Relaxed crystal structures

Zn3WN4 (Pmn21), relaxed in PBE:
{"group": "Pmn2_1", "cell": {"a": 6.57, "b": 5.687, "c": 5.366}, "sites": [["Zn", "2a", 0, 0.1665, 0], ["Zn", "4b", 0.2514, 0.6678, 0.0009], ["W", "2a", 0, 0.8297, 0.4997], ["N", "2a", 0, 0.8287, 0.8486], ["N", "2a", 0, 0.1421, 0.3836], ["N", "4b", 0.2361, 0.6737, 0.3841]]}

ZnGeN2 (Pmn21), relaxed in PBE:
{"group": "Pmn2_1", "cell": {"a": 3.199, "b": 5.718, "c": 5.229}, "sites": [["Ge", "2a", 0, 0.9048, 0], ["Zn", "2a", 0, 0.5707, 0.523], ["N", "2a", 0, 0.9319, 0.3733], ["N", "2a", 0, 0.6044, 0.9019]]}

LiZn2ReN4 (Pmn21), relaxed in PBE:
{"group": "Pmn2_1", "cell": {"a": 6.629, "b": 5.609, "c": 5.338}, "sites": [["Li", "2a", 0, 0.1619, 0], ["Zn", "4b", 0.2533, 0.6707, 0.0079], ["Re", "2a", 0, 0.8246, 0.5071], ["N", "2a", 0, 0.8096, 0.8481], ["N", "2a", 0, 0.1362, 0.4034], ["N", "4b", 0.2256, 0.6742, 0.3893]]}

Ti3N4 (P63/m), relaxed in PBE:
{"group": "P6_3/m", "cell": {"a": 8.254, "c": 3.319}, "sites": [["Ti", "6h", 0.1639, 0.7608, 0.25], ["N", "6h", 0.3292, 0.0249, 0.25], ["N", "2c", "1/3", "2/3", 0.25]]}

Zn2SbN3 (Cmc21), relaxed in PBE:
{"group": "Cmc2_1", "cell": {"a": 10.085, "b": 5.813, "c": 5.46}, "sites": [["Zn", "8b", 0.1722, 0.3375, 0], ["Sb", "4a", 0, 0.1782, 0.4881], ["N", "8b", 0.1649, 0.3324, 0.375], ["N", "4a", 0, 0.1582, 0.8663]]}
